Relaxed structures: Fm-3m Al(100) on I-42d CuInSe2(110)

12 cells of Al(100) on 2 of CuInSe2(110), with [010] along [1-10]; the film is strained by +2.9% and −2.7% in the plane and +0.3% along its normal. The learned potential PET-MAD placed the film on the substrate, for up to three pairs of terminations. DFT then relaxed up to 6 Å on each side of the interface, with the rest of the substrate held and the rest of the film rigid, and the same atoms of each slab alone.

The interface (Al72Cu22In22Se44), relaxed in r2SCAN+rVV10:
160
Lattice="4.7131 6.689 0 -9.4933 6.689 0 0 0 46.08" pbc="T T F"
Se -6.941 7.616 6.559
Se 0.162 7.616 6.559
Se -2.388 4.078 6.726
Se -4.778 10.767 6.726
In -9.012 6.515 7.431
In -1.908 6.515 7.431
Cu -6.826 9.763 7.447
Cu 0.277 9.763 7.447
Cu -6.184 6.815 8.668
Cu 0.919 6.815 8.668
Se -5.91 4.343 8.771
Se 1.193 4.343 8.771
In -1.187 3.265 8.873
In -3.577 9.954 8.873
Se -3.761 7.378 9.004
Se 3.342 7.378 9.004
Se -7.209 7.451 10.772
Se -0.106 7.451 10.772
In -4.744 3.377 10.895
In 2.359 3.377 10.895
Cu -2.399 6.683 10.879
Cu 4.705 6.683 10.879
Se -2.302 4.273 11.03
Se -4.692 10.962 11.03
Se -1.115 0.937 12.82
Se -3.506 7.626 12.82
Cu -1.195 3.345 12.944
In -5.942 6.689 12.944
In 1.161 6.689 12.944
Cu -3.585 10.034 12.944
Se 1.099 4.08 13.067
Se -1.291 10.769 13.067
Se -2.453 4.08 14.866
Se -4.843 10.769 14.866
In 0 0 14.989
Cu -4.747 3.344 14.989
Cu 2.357 3.344 14.989
In -2.39 6.689 14.989
Se -7.057 7.626 15.113
Se 0.046 7.626 15.113
Se -5.862 4.282 16.911
Se 1.241 4.282 16.911
In -1.195 3.345 17.035
Cu -5.942 6.689 17.035
Cu 1.161 6.689 17.035
In -3.585 10.034 17.035
Se -3.648 7.424 17.159
Se 3.455 7.424 17.159
Se -7.199 7.424 18.957
Se -0.096 7.424 18.957
Cu 0 0 19.081
In -4.747 3.344 19.081
In 2.357 3.344 19.081
Cu -2.39 6.689 19.081
Se -2.31 4.282 19.204
Se -4.701 10.971 19.204
Se -1.115 0.937 21.003
Se -3.506 7.626 21.003
Cu -1.195 3.345 21.126
In -5.942 6.689 21.126
In 1.161 6.689 21.126
Cu -3.585 10.034 21.126
Se 1.099 4.08 21.25
Se -1.291 10.769 21.25
Se -2.484 4.145 22.984
Se -4.886 10.796 22.967
Cu -4.729 3.366 23.149
Cu -7.116 9.962 23.092
In -9.448 6.715 23.182
In -2.413 6.751 23.247
Se -6.983 7.617 23.33
Se 0.045 7.676 23.287
Se 1.124 4.239 24.873
Se -5.886 4.514 24.897
Cu 1.233 6.607 25.053
In -3.536 10.121 25.077
In -1.314 3.346 25.163
Cu -5.728 6.921 25.334
Se 3.476 7.432 25.355
Se -3.39 7.545 25.58
Se -7.173 7.604 27.146
Se -4.917 11.046 27.074
Se -2.721 4.213 27.242
In -0.661 10.242 27.234
In 1.736 3.557 27.302
Se 0.488 7.025 27.331
Cu -0.098 0.093 27.448
Cu -1.965 7.827 27.878
Al 2.412 7.033 29.094
Al -3.188 6.026 29.378
Al -3.951 11.581 29.372
Al -2.721 3.087 29.502
Al -5.91 5.349 29.528
Al -0.486 6.422 29.515
Al -6.298 8.159 29.452
Al -3.605 8.73 29.518
Al 0.313 0.986 29.623
Al 0.026 3.712 29.582
Al 2.796 4.323 29.729
Al -0.888 9.229 29.71
Al -4.33 4.269 31.527
Al -1.643 4.827 31.506
Al 1.149 5.402 31.534
Al -7.489 6.516 31.516
Al -4.741 7.047 31.528
Al 0.811 8.1 31.481
Al -1.2 2.046 31.593
Al 1.61 2.596 31.554
Al 3.948 5.979 31.567
Al -2.027 7.599 31.619
Al -5.123 9.853 31.591
Al -2.428 10.437 31.551
Al 0.412 0.95 33.614
Al -2.759 3.168 33.625
Al 0.001 3.718 33.595
Al 2.749 4.286 33.617
Al -5.928 5.399 33.609
Al -3.19 5.937 33.608
Al -0.392 6.507 33.621
Al 2.355 7.063 33.613
Al -6.309 8.161 33.608
Al -3.56 8.74 33.64
Al -0.805 9.302 33.567
Al -3.987 11.532 33.615
Al -1.178 2.048 35.649
Al 1.583 2.605 35.649
Al -4.342 4.277 35.649
Al -1.582 4.835 35.649
Al 1.179 5.392 35.649
Al 3.939 5.949 35.649
Al -7.507 6.507 35.649
Al -4.746 7.064 35.649
Al -1.986 7.622 35.649
Al 0.775 8.179 35.649
Al -5.15 9.851 35.649
Al -2.39 10.409 35.649
Al 0.403 0.93 37.662
Al -2.762 3.16 37.662
Al -0.001 3.718 37.662
Al 2.759 4.275 37.662
Al -5.926 5.39 37.662
Al -3.166 5.947 37.662
Al -0.405 6.505 37.662
Al 2.355 7.062 37.662
Al -6.33 8.177 37.662
Al -3.57 8.734 37.662
Al -0.809 9.292 37.662
Al -3.974 11.521 37.662
Al -1.178 2.046 39.697
Al 1.582 2.603 39.697
Al -4.343 4.276 39.697
Al -1.582 4.833 39.697
Al 1.178 5.391 39.697
Al 3.939 5.948 39.697
Al -7.507 6.505 39.697
Al -4.747 7.063 39.697
Al -1.986 7.62 39.697
Al 0.774 8.178 39.697
Al -5.151 9.85 39.697
Al -2.39 10.407 39.697

The strained slab of Fm-3m Al(100) alone (Al72), relaxed in r2SCAN+rVV10:
72
Lattice="4.7131 6.689 0 -9.4933 6.689 0 0 0 24" pbc="T T F"
Al 0.424 0.967 6.942
Al -2.74 3.197 6.942
Al 0.02 3.754 6.942
Al 2.781 4.312 6.942
Al -5.905 5.427 6.942
Al -3.144 5.984 6.942
Al -0.384 6.541 6.942
Al 2.377 7.099 6.942
Al -6.309 8.214 6.942
Al -3.548 8.771 6.942
Al -0.788 9.329 6.942
Al -3.952 11.558 6.942
Al -1.158 2.082 8.976
Al 1.602 2.639 8.976
Al -4.323 4.311 8.976
Al -1.562 4.869 8.976
Al 1.198 5.426 8.976
Al 3.958 5.984 8.976
Al -7.487 6.541 8.976
Al -4.727 7.098 8.976
Al -1.966 7.656 8.976
Al 0.794 8.213 8.976
Al -5.131 9.886 8.976
Al -2.37 10.443 8.976
Al 0.424 0.967 10.988
Al -2.741 3.197 10.988
Al 0.02 3.754 10.988
Al 2.78 4.311 10.988
Al -5.905 5.426 10.988
Al -3.145 5.984 10.988
Al -0.384 6.541 10.988
Al 2.376 7.099 10.988
Al -6.309 8.213 10.988
Al -3.549 8.771 10.988
Al -0.788 9.328 10.988
Al -3.953 11.558 10.988
Al -1.158 2.083 13.01
Al 1.603 2.64 13.01
Al -4.322 4.313 13.01
Al -1.562 4.87 13.01
Al 1.199 5.428 13.01
Al 3.959 5.985 13.01
Al -7.487 6.542 13.01
Al -4.726 7.1 13.01
Al -1.965 7.657 13.01
Al 0.795 8.215 13.01
Al -5.13 9.887 13.01
Al -2.369 10.444 13.01
Al 0.423 0.966 15.023
Al -2.741 3.196 15.023
Al 0.019 3.753 15.023
Al 2.78 4.311 15.023
Al -5.906 5.425 15.023
Al -3.145 5.983 15.023
Al -0.385 6.54 15.023
Al 2.376 7.098 15.023
Al -6.31 8.212 15.023
Al -3.549 8.77 15.023
Al -0.789 9.327 15.023
Al -3.953 11.557 15.023
Al -1.158 2.082 17.058
Al 1.602 2.639 17.058
Al -4.322 4.311 17.058
Al -1.562 4.869 17.058
Al 1.199 5.426 17.058
Al 3.959 5.983 17.058
Al -7.487 6.541 17.058
Al -4.726 7.098 17.058
Al -1.966 7.656 17.058
Al 0.795 8.213 17.058
Al -5.13 9.886 17.058
Al -2.37 10.443 17.058
